Relaxed structures from a DFT study of P on In's site near the interface of Al2O3 on In-terminated InP(001)

They can include metastable forms and reference structures, such as a clean host or a free molecule. Learned potentials proposed many of the starting structures, and made any amorphous part.

A periodic cell (Al58H2In55O98P49, charge +3, net moment 1 μB), relaxed in r2SCAN:
262
Lattice="11.8136 0 0 0 11.8136 0 0.3338 0.4991 31.6408" pbc="T T T"
In 0.504 0.16 0.074
O 7.937 10.894 0.095
In 8.99 3.109 0.168
In 2.76 3.372 0.212
In 11.487 6.376 0.159
In 6.103 0.07 0.442
In 8.963 9.294 0.948
In 2.958 9.133 1.012
P 4.541 4.799 1.536
P 7.438 1.819 1.717
P 10.317 4.702 1.696
P 1.572 1.761 1.81
P 1.375 7.448 1.842
P 7.346 7.538 1.762
P 10.683 10.84 1.886
P 4.58 10.683 2.048
In 5.931 3.339 3.138
In 9.009 0.376 3.222
In 0.059 3.257 3.179
In 3.104 6.125 3.209
In 8.884 6.152 3.252
In 0.098 9.162 3.32
In 3.016 0.402 3.382
In 6.022 9.044 3.373
P 4.587 1.849 4.75
P 1.603 4.674 4.695
P 7.426 4.698 4.743
P 10.411 7.636 4.721
P 7.561 10.623 4.697
P 10.429 1.838 4.761
P 4.472 7.63 4.788
P 1.606 10.62 4.795
In 0.094 0.311 6.195
In 6.065 0.302 6.152
In 3.074 3.266 6.232
In 8.948 3.28 6.22
In 0.147 6.193 6.154
In 6.012 6.193 6.232
In 9.002 9.152 6.209
In 3.071 9.165 6.26
P 1.607 1.759 7.696
P 7.507 1.77 7.699
P 4.546 4.738 7.742
P 10.478 4.741 7.674
P 1.587 7.671 7.701
P 7.511 7.686 7.699
P 10.476 10.623 7.712
P 4.592 10.655 7.675
In 3.104 0.291 9.146
In 8.986 0.292 9.145
In 0.13 3.252 9.132
In 9.04 6.235 9.141
In 6.054 9.189 9.146
In 6.054 3.262 9.165
In 3.09 6.247 9.178
In 0.146 9.152 9.183
P 10.494 1.74 10.632
P 1.602 4.748 10.622
P 7.575 4.745 10.639
P 4.595 1.759 10.65
P 4.573 7.75 10.672
P 10.489 7.686 10.697
P 1.658 10.621 10.672
P 7.524 10.641 10.669
In 3.07 3.239 12.019
In 6.143 6.31 12.041
In 0.138 0.244 12.107
In 6.064 0.304 12.129
In 9.067 3.255 12.069
In 0.172 6.196 12.138
In 9.008 9.184 12.128
In 3.136 9.214 12.202
P 4.623 4.755 13.429
P 1.551 1.849 13.525
P 7.624 1.736 13.632
P 10.504 4.692 13.629
P 1.656 7.68 13.641
P 7.552 7.739 13.68
P 10.483 10.606 13.656
P 4.614 10.748 13.752
In 6.336 3.548 14.738
In 2.981 0.438 15.035
In 3.238 6.201 14.96
In 11.929 3.213 15.149
In 9.081 6.222 15.062
In 11.847 8.995 15.126
In 9.233 0.435 15.157
In 6.138 9.271 15.177
P 2.082 4.385 16.346
P 1.494 10.703 16.385
P 4.703 7.639 16.539
P 7.593 4.65 16.602
P 10.756 7.23 16.659
P 7.865 10.697 16.725
P 10.737 1.625 16.824
In 3.268 2.317 17.461
In 3.077 9.197 17.624
In 6.457 6.455 17.939
In 9.351 8.818 17.931
In 9.179 3.16 17.982
P 4.783 11.858 18.231
In 1.492 5.775 18.259
O 1.541 7.818 18.336
P 7.026 11.689 18.517
In 0.697 11.814 18.565
O 7.446 8.127 18.703
O 1.607 1.883 18.815
O 7.831 1.121 19.021
O 4.315 3.127 19.108
O 11.033 9.59 19.275
O 2.08 10.202 19.385
H 9.302 4.003 19.465
O 3.236 5.88 19.616
Al 0.891 8.698 19.698
O 7.234 10.652 19.657
O 0.611 4.608 19.8
O 4.207 12.076 19.777
Al 4.507 4.69 19.876
O 5.919 5.789 19.885
Al 6.505 9.04 19.922
O 4.773 9.279 19.892
Al 1.08 2.896 20.169
Al 3.542 10.415 20.411
Al 10.281 10.726 20.537
O 11.673 7.236 20.616
O 11.779 11.644 20.556
Al 4.309 2.192 20.766
O 11.353 2.457 20.935
Al 7.857 1.338 20.956
O 6.181 2.109 20.97
O 2.146 8.337 21.043
Al 2.979 6.807 21.101
O 9.42 0.361 21.229
O 2.518 2.909 21.216
Al 0.284 5.592 21.229
O 9.439 9.372 21.309
O 6.921 8.128 21.397
O 4.688 3.962 21.498
Al 6.021 6.577 21.527
O 8.441 2.982 21.628
Al 10.732 8.222 21.725
Al 11.362 0.909 21.997
Al 10.171 3.269 22.044
O 1.935 5.639 22.003
Al 6.6 3.593 22.059
O 4.382 6.818 22.12
O 3.002 10.58 22.091
O 7.209 11.947 22.18
O 4.193 1.082 22.272
O 10.778 4.948 22.253
O 6.811 5.354 22.515
Al 2.908 4.09 22.557
Al 8.223 8.511 22.624
O 11.952 9.124 22.615
Al 1.968 9.198 22.636
O 1.206 0.946 22.68
O 9.635 7.326 22.7
Al 5.831 0.969 22.874
Al 2.786 12.098 23.047
Al 8.803 11.544 23.061
O 10.685 11.451 23.212
O 10.84 2.258 23.352
O 6.361 2.601 23.502
Al 10.113 5.948 23.674
O 8.447 9.916 23.737
O 1.496 3.743 23.756
O 4.019 4.71 23.822
O 2.697 8.037 23.761
Al 3.676 6.525 23.989
O 7.454 7.662 24.009
Al 11.635 10.248 24.032
Al 1.098 2.046 24.081
O 8.684 1.138 24.157
Al 7.084 5.964 24.227
O 1.622 10.271 24.254
O 8.79 5.114 24.407
O 6.027 0.396 24.61
O 2.775 1.216 24.581
O 11.598 6.333 24.56
Al 7.167 1.745 24.82
O 5.189 6.798 24.834
Al 1.062 5.096 24.897
Al 10.171 1.652 25.099
Al 2.271 8.917 25.26
Al 8.075 8.912 25.261
O 11.966 1.429 25.406
Al 4.895 4.538 25.38
O 6.643 4.711 25.386
O 2.51 5.931 25.378
O 10.845 9.536 25.406
O 6.266 9.534 25.529
O 9.329 7.536 25.724
Al 8.385 4.11 25.908
Al 11.238 7.747 25.896
O 10.107 3.324 25.952
Al 5.313 8.133 26.033
Al 3.647 1.36 26.137
O 4.533 2.939 26.118
Al 6.001 11.186 26.098
O 7.705 2.49 26.253
O 3.623 8.698 26.333
O 1.114 8.282 26.387
O 9.632 0.461 26.453
O 0.947 4.247 26.452
O 8.483 9.711 26.849
O 4.484 11.748 26.765
Al 10.155 10.523 26.904
Al 0.658 0.963 27.012
O 4.403 5.303 27.003
Al 2.531 5.053 27.178
O 10.99 6.495 27.188
Al 9.222 6.626 27.242
O 6.479 7.43 27.211
O 11.974 11.153 27.208
O 2.303 1.414 27.318
Al 11.303 3.585 27.257
O 8.542 5.033 27.431
O 6.865 12.069 27.403
Al 8.343 1.278 27.599
Al 2.511 8.062 27.768
Al 4.748 3.621 27.898
O 11.437 1.983 28.031
O 1.831 6.404 28.107
Al 7.564 8.862 28.237
Al 5.483 6.316 28.267
O 3.004 3.761 28.37
O 10.716 9.431 28.396
O 4.077 7.525 28.534
O 5.973 9.693 28.544
O 4.818 2.028 28.582
O 6.082 4.615 28.644
Al 11.989 6.124 28.57
O 8.758 7.485 28.644
Al 5.325 12.109 28.562
O 8.494 2.67 28.752
O 11.598 4.418 28.826
O 1.922 9.509 28.846
Al 0.33 10.358 28.761
Al 7.811 4.245 28.928
Al 3.003 1.894 28.96
O 9.179 12.112 29.002
Al 10.611 1.225 29.44
O 3.62 11.93 29.352
Al 5.099 8.562 29.546
Al 9.925 8.418 29.672
O 8.374 9.549 29.732
O 11.37 7.115 29.798
O 6.082 7.12 29.896
O 11.755 11.71 29.884
Al 2.944 10.489 29.978
Al 8.021 11.223 30
O 6.411 12.009 30.029
O 1.674 2.145 30.144
Al 0.527 3.507 30.193
O 8.091 4.857 30.608
O 10.868 2.496 30.732
O 4.115 9.372 30.701
H 4.239 3.068 30.805
O 1.262 4.771 31.172
O 10.364 8.534 31.403
O 2.067 10.833 31.449
In 6.788 6.272 31.633

A periodic cell (Al58H2In55O98P49, charge +4), relaxed in r2SCAN:
262
Lattice="11.8136 0 0 0 11.8136 0 0.3338 0.4991 31.6408" pbc="T T T"
In 0.486 0.136 0.038
In 9.01 3.033 0.135
In 11.515 6.287 0.14
O 7.915 10.883 0.069
In 2.735 3.298 0.16
In 6.079 0.059 0.386
In 8.93 9.247 0.848
In 2.951 9.123 1.018
P 4.526 4.756 1.523
P 7.419 1.792 1.701
P 10.299 4.655 1.691
P 7.332 7.5 1.747
P 1.549 1.731 1.807
P 1.367 7.422 1.835
P 10.643 10.795 1.849
P 4.579 10.682 2.042
In 5.918 3.319 3.133
In 8.99 0.345 3.196
In 0.039 3.232 3.18
In 3.097 6.099 3.196
In 8.88 6.133 3.239
In 6.018 9.028 3.35
In 0.067 9.131 3.296
In 3 0.383 3.378
P 10.381 1.834 4.745
P 4.543 1.861 4.745
P 1.561 4.687 4.681
P 7.392 4.708 4.731
P 10.364 7.648 4.714
P 7.517 10.633 4.685
P 4.437 7.639 4.762
P 1.553 10.617 4.773
In 6.032 0.314 6.164
In 11.866 0.322 6.194
In 3.039 3.285 6.242
In 8.913 3.288 6.222
In 0.109 6.203 6.166
In 5.974 6.209 6.232
In 8.959 9.172 6.219
In 3.028 9.163 6.255
P 1.536 1.807 7.676
P 7.443 1.816 7.696
P 4.477 4.791 7.73
P 10.408 4.784 7.662
P 1.517 7.71 7.697
P 7.434 7.737 7.683
P 4.516 10.693 7.651
P 10.399 10.675 7.703
In 3.043 0.342 9.147
In 11.888 3.303 9.146
In 8.967 6.285 9.144
In 8.931 0.351 9.182
In 5.993 3.316 9.18
In 3.025 6.288 9.21
In 5.974 9.23 9.164
In 11.882 9.202 9.191
P 4.494 1.844 10.627
P 10.418 1.84 10.639
P 1.518 4.809 10.634
P 7.474 4.84 10.624
P 1.554 10.708 10.635
P 4.47 7.824 10.677
P 10.39 7.755 10.677
P 7.414 10.722 10.653
In 5.956 0.393 12.138
In 11.915 0.361 12.132
In 2.987 3.3 12.072
In 8.989 3.376 12.082
In 6.04 6.381 12.079
In 8.896 9.25 12.125
In 11.888 6.271 12.15
In 3.006 9.303 12.202
P 4.53 4.828 13.462
P 1.514 1.905 13.588
P 7.514 1.87 13.563
P 1.53 7.774 13.63
P 10.368 10.731 13.57
P 10.401 4.821 13.653
P 7.434 7.837 13.682
P 4.429 10.872 13.699
In 6.273 3.641 14.798
In 3.104 6.279 14.972
In 9.101 0.537 15.085
In 8.989 6.357 15.134
In 11.67 9.112 15.065
In 5.963 9.421 15.106
In 3.024 0.607 15.225
In 11.834 3.298 15.151
P 1.329 10.815 16.31
P 1.959 4.493 16.372
P 4.572 7.752 16.491
P 7.512 10.997 16.539
P 7.537 4.733 16.642
P 10.548 7.556 16.728
P 10.627 1.707 16.752
In 3.199 2.419 17.451
In 2.79 9.199 17.467
In 8.916 9.172 17.644
In 6.293 6.521 17.911
P 6.801 0.8 18
In 9.152 3.21 18.073
In 1.529 5.753 18.403
O 1.49 7.793 18.386
In 0.665 11.889 18.499
O 7.252 8.199 18.558
P 5.104 11.306 18.659
O 1.599 1.911 18.817
O 7.961 1.276 19.017
O 4.337 3.139 19.077
H 9.433 4.207 19.432
O 2.163 10.182 19.357
O 8.504 10.272 19.459
O 3.307 5.896 19.661
O 4.147 12.122 19.713
O 5.364 10.073 19.828
O 0.72 4.564 19.917
Al 4.576 4.688 19.891
O 5.97 5.805 19.875
Al 0.994 8.598 19.866
O 11.132 9.22 19.93
Al 7.102 9.26 19.956
Al 1.117 2.849 20.233
O 11.541 11.657 20.291
Al 10.012 10.651 20.401
Al 3.495 10.493 20.479
Al 4.364 2.184 20.742
O 11.983 7.13 20.818
Al 7.922 1.309 20.943
O 6.229 2.056 20.929
O 11.372 2.426 20.944
O 2.435 8.409 21.064
O 2.588 2.865 21.241
Al 3.091 6.784 21.179
O 9.473 0.424 21.351
Al 0.429 5.516 21.378
O 7.08 8.182 21.369
O 4.77 3.926 21.484
Al 6.162 6.62 21.502
O 8.476 2.981 21.606
Al 10.829 8.353 21.576
O 9.457 9.602 21.737
Al 11.299 0.796 21.895
Al 6.662 3.56 22.027
Al 10.205 3.232 22.058
O 2.108 5.607 22.109
O 4.532 6.847 22.133
O 7.221 11.8 22.051
O 4.246 1.063 22.232
O 3.049 10.604 22.155
O 10.858 4.885 22.293
O 6.899 5.331 22.467
O 1.189 0.89 22.57
Al 2.984 4.018 22.607
O 9.747 7.336 22.595
O 0.258 9.1 22.644
Al 8.343 8.525 22.73
Al 2.05 9.193 22.718
Al 5.897 0.889 22.797
Al 8.88 11.393 23.02
Al 2.805 12.171 23.014
O 10.759 11.443 23.298
O 10.893 2.237 23.37
O 6.422 2.528 23.443
Al 10.178 5.964 23.608
O 1.499 3.707 23.732
O 4.096 4.665 23.829
O 2.774 7.999 23.809
O 8.399 9.907 23.925
Al 0.96 2.021 23.971
Al 3.712 6.468 23.999
O 7.484 7.598 24.007
Al 11.692 10.192 24.05
O 8.704 1.049 24.095
Al 7.213 5.882 24.176
O 1.677 10.221 24.333
O 8.886 5.081 24.377
O 2.755 1.261 24.523
O 6.058 12.141 24.544
O 11.635 6.311 24.566
Al 7.209 1.673 24.765
Al 1.077 5.045 24.894
O 5.183 6.708 24.917
Al 10.184 1.534 25.053
Al 2.3 8.862 25.316
Al 8.048 8.855 25.338
O 11.981 1.357 25.383
Al 4.96 4.585 25.401
O 6.719 4.668 25.353
O 2.544 5.847 25.389
O 10.88 9.471 25.423
O 6.244 9.463 25.59
O 9.322 7.493 25.752
O 10.122 3.228 25.936
Al 8.44 4.041 25.874
Al 11.256 7.695 25.896
Al 5.992 11.152 26.041
Al 3.64 1.377 26.07
O 4.55 2.951 26.118
Al 5.31 8.057 26.088
O 7.721 2.421 26.215
O 1.136 8.211 26.429
O 3.636 8.636 26.41
O 9.636 12.195 26.435
O 0.952 4.201 26.452
O 4.487 11.76 26.708
O 8.489 9.638 26.924
Al 10.163 10.449 26.899
Al 0.677 0.902 26.977
O 4.433 5.277 27.055
Al 11.312 3.513 27.23
Al 2.55 5 27.165
O 10.998 6.441 27.186
O 11.982 11.102 27.223
O 2.314 1.385 27.284
Al 9.232 6.565 27.25
O 6.488 7.381 27.274
O 8.573 4.958 27.416
O 6.858 12.006 27.377
Al 8.349 1.206 27.552
Al 2.519 7.997 27.811
Al 4.764 3.583 27.895
O 11.467 1.92 28.027
O 1.852 6.331 28.128
Al 5.489 6.262 28.316
Al 7.58 8.779 28.289
O 3.012 3.712 28.377
O 10.735 9.364 28.416
Al 12.001 6.056 28.548
Al 5.323 12.083 28.513
O 4.828 1.996 28.595
O 4.08 7.471 28.61
O 6.02 9.636 28.638
O 8.536 2.591 28.737
O 6.11 4.556 28.667
O 8.777 7.4 28.68
O 11.588 4.355 28.811
Al 0.337 10.306 28.766
Al 3.009 1.845 28.915
Al 7.841 4.17 28.898
O 1.924 9.454 28.885
O 9.17 12.026 28.972
O 3.621 11.879 29.311
Al 10.586 1.165 29.399
Al 5.11 8.511 29.599
Al 9.961 8.337 29.679
O 11.398 7.041 29.795
O 8.41 9.471 29.806
O 6.091 7.061 29.944
O 11.741 11.663 29.889
Al 2.954 10.453 29.978
Al 7.997 11.155 29.963
O 6.402 11.98 29.997
O 1.716 2.114 30.156
Al 0.527 3.445 30.153
O 8.118 4.78 30.597
O 10.883 2.422 30.723
O 4.121 9.347 30.737
H 4.321 3.037 30.855
O 1.238 4.708 31.169
O 10.39 8.438 31.425
O 2.087 10.834 31.455
In 6.82 6.179 31.625

A periodic cell (Al58H2In55O98P49, charge +2), relaxed in r2SCAN:
262
Lattice="11.8136 0 0 0 11.8136 0 0.3338 0.4991 31.6408" pbc="T T T"
In 6.474 5.706 0.013
In 0.48 0.136 0.068
O 7.913 10.874 0.077
In 9.007 3.067 0.171
In 2.752 3.327 0.207
In 11.496 6.335 0.168
In 6.086 0.066 0.402
In 8.946 9.266 0.909
In 2.943 9.137 1.035
P 4.514 4.783 1.535
P 7.409 1.811 1.704
P 10.295 4.689 1.704
P 1.535 1.75 1.811
P 1.353 7.451 1.849
P 7.324 7.529 1.755
P 10.644 10.829 1.872
P 4.565 10.704 2.041
In 5.904 3.334 3.138
In 8.976 0.373 3.209
In 0.036 3.257 3.186
In 3.083 6.128 3.206
In 8.86 6.158 3.253
In 0.061 9.168 3.318
In 2.988 0.408 3.383
In 5.999 9.054 3.359
P 1.561 4.7 4.692
P 7.382 4.719 4.738
P 10.364 7.662 4.724
P 7.514 10.649 4.691
P 4.542 1.87 4.754
P 10.377 1.855 4.752
P 4.43 7.66 4.774
P 1.557 10.642 4.792
In 6.023 0.331 6.157
In 11.857 0.343 6.192
In 3.03 3.299 6.231
In 8.903 3.306 6.218
In 0.103 6.223 6.154
In 5.963 6.225 6.223
In 8.951 9.19 6.208
In 3.022 9.19 6.256
P 1.541 1.812 7.684
P 7.447 1.819 7.701
P 4.481 4.793 7.735
P 10.415 4.789 7.666
P 1.523 7.715 7.701
P 7.439 7.74 7.686
P 4.526 10.7 7.665
P 10.402 10.682 7.707
In 3.04 0.35 9.132
In 11.887 3.314 9.132
In 8.969 6.294 9.124
In 5.978 9.237 9.148
In 8.929 0.36 9.165
In 5.99 3.323 9.162
In 3.023 6.296 9.189
In 11.883 9.211 9.171
P 4.503 1.842 10.631
P 10.427 1.837 10.64
P 1.529 4.809 10.638
P 7.486 4.838 10.623
P 1.562 10.703 10.636
P 4.482 7.818 10.678
P 10.401 7.754 10.677
P 7.427 10.716 10.657
In 5.962 0.391 12.117
In 11.916 0.362 12.108
In 2.993 3.3 12.056
In 8.999 3.383 12.06
In 11.898 6.279 12.131
In 6.046 6.377 12.06
In 8.904 9.249 12.106
In 3.014 9.301 12.18
P 4.538 4.827 13.466
P 1.528 1.89 13.585
P 7.526 1.872 13.557
P 1.542 7.775 13.632
P 10.39 10.714 13.568
P 10.41 4.825 13.652
P 7.442 7.831 13.681
P 4.44 10.866 13.696
In 6.271 3.629 14.787
In 9.094 0.509 15.043
In 3.111 6.286 14.963
In 11.879 3.328 15.111
In 9.005 6.373 15.12
In 11.694 9.115 15.068
In 5.962 9.41 15.084
In 3.021 0.588 15.21
P 1.332 10.816 16.34
P 1.99 4.489 16.377
P 4.562 7.768 16.498
P 7.517 10.998 16.532
P 7.525 4.751 16.634
P 10.573 1.774 16.713
P 10.562 7.551 16.735
In 3.225 2.398 17.436
In 2.796 9.214 17.51
In 8.909 9.162 17.611
In 6.276 6.535 17.904
P 6.835 0.823 17.982
In 9.108 3.264 18.07
In 0.405 0.302 18.314
In 1.518 5.746 18.397
O 1.486 7.778 18.393
O 7.255 8.201 18.564
P 5.144 11.337 18.636
O 1.589 1.952 18.79
O 7.986 1.289 19.021
O 4.355 3.128 19.074
O 2.269 10.092 19.4
O 8.533 10.268 19.442
H 9.465 4.205 19.453
O 4.177 0.357 19.691
O 3.306 5.864 19.666
O 5.422 10.137 19.834
O 0.721 4.557 19.923
Al 4.588 4.673 19.888
O 5.973 5.801 19.875
Al 1.03 8.598 19.877
O 11.175 9.227 19.973
Al 7.127 9.27 19.955
Al 1.134 2.851 20.23
O 11.531 11.687 20.203
Al 10.037 10.635 20.384
Al 3.548 10.583 20.474
Al 4.377 2.166 20.731
O 11.938 7.098 20.812
Al 7.938 1.296 20.939
O 6.24 2.031 20.939
O 11.39 2.421 20.951
O 2.371 8.313 21.123
O 2.603 2.847 21.241
Al 3.086 6.737 21.187
O 9.489 0.413 21.345
Al 0.416 5.502 21.381
O 7.077 8.18 21.367
O 4.789 3.906 21.481
Al 6.162 6.613 21.501
O 8.484 2.967 21.61
Al 10.837 8.336 21.583
O 9.452 9.59 21.726
Al 11.316 0.776 21.86
Al 6.664 3.547 22.029
O 7.239 11.783 22.045
Al 10.213 3.213 22.067
O 2.098 5.571 22.121
O 4.53 6.824 22.139
O 3.062 10.568 22.145
O 4.25 1.021 22.223
O 10.854 4.867 22.309
O 6.902 5.322 22.466
O 1.198 0.863 22.56
Al 2.978 3.994 22.619
O 9.742 7.326 22.604
Al 8.344 8.513 22.727
O 0.256 9.061 22.681
Al 2.053 9.155 22.713
Al 5.908 0.873 22.784
Al 8.9 11.371 23.006
Al 2.807 12.128 23.026
O 10.78 11.416 23.263
O 10.902 2.221 23.378
O 6.431 2.509 23.442
Al 10.175 5.954 23.616
O 1.501 3.678 23.744
O 4.098 4.65 23.829
O 2.786 7.993 23.831
O 8.409 9.893 23.922
Al 0.958 1.991 23.968
Al 3.708 6.455 24.005
O 7.48 7.588 24.005
O 8.721 1.024 24.089
Al 11.702 10.181 24.054
Al 7.211 5.871 24.178
O 1.692 10.226 24.326
O 8.881 5.071 24.382
O 2.759 1.244 24.521
O 6.071 12.119 24.532
O 11.633 6.293 24.575
Al 7.224 1.646 24.755
Al 1.073 5.023 24.899
O 5.178 6.698 24.921
Al 10.185 1.53 25.065
Al 8.048 8.845 25.334
Al 2.308 8.869 25.322
O 11.98 1.327 25.383
Al 4.955 4.58 25.409
O 6.714 4.661 25.356
O 2.54 5.827 25.388
O 10.884 9.469 25.429
O 6.241 9.451 25.58
O 9.326 7.484 25.749
O 10.125 3.225 25.941
Al 8.436 4.033 25.883
Al 11.26 7.688 25.902
Al 5.99 11.141 26.039
Al 3.636 1.371 26.077
O 4.543 2.946 26.116
Al 5.306 8.05 26.092
O 7.729 2.406 26.198
O 1.139 8.209 26.424
O 3.637 8.635 26.421
O 9.632 12.187 26.439
O 0.947 4.187 26.458
O 4.482 11.748 26.691
O 8.483 9.633 26.914
Al 10.161 10.443 26.905
Al 0.672 0.895 26.988
O 4.426 5.274 27.058
Al 11.308 3.509 27.245
Al 2.542 4.992 27.175
O 10.999 6.442 27.198
O 11.984 11.093 27.232
O 2.31 1.38 27.285
Al 9.232 6.565 27.256
O 6.481 7.372 27.273
O 8.568 4.959 27.418
O 6.855 12 27.369
Al 8.343 1.202 27.561
Al 2.513 7.993 27.821
Al 4.758 3.575 27.901
O 11.449 1.91 28.023
O 1.839 6.328 28.128
Al 5.484 6.26 28.327
Al 7.563 8.783 28.283
O 3.009 3.704 28.374
O 10.725 9.365 28.415
Al 5.323 12.066 28.52
O 4.822 1.98 28.58
Al 11.992 6.054 28.575
O 4.069 7.461 28.617
O 5.986 9.632 28.607
O 8.503 2.597 28.72
O 6.101 4.554 28.668
O 8.767 7.406 28.675
O 11.588 4.349 28.819
Al 0.327 10.305 28.783
Al 3.003 1.839 28.928
Al 7.832 4.178 28.915
O 1.914 9.447 28.889
O 9.168 12.04 28.982
O 3.618 11.867 29.302
Al 10.593 1.165 29.42
Al 5.1 8.511 29.601
Al 9.938 8.351 29.685
O 11.374 7.043 29.81
O 8.386 9.48 29.777
O 6.093 7.069 29.941
O 11.732 11.656 29.901
Al 2.948 10.449 29.986
Al 8.003 11.163 29.982
O 6.403 11.973 29.999
O 1.686 2.09 30.135
Al 0.529 3.445 30.178
O 8.11 4.795 30.601
O 10.868 2.436 30.725
O 4.114 9.344 30.74
H 4.263 3.014 30.843
O 1.252 4.714 31.163
O 10.386 8.489 31.414
O 2.078 10.838 31.451
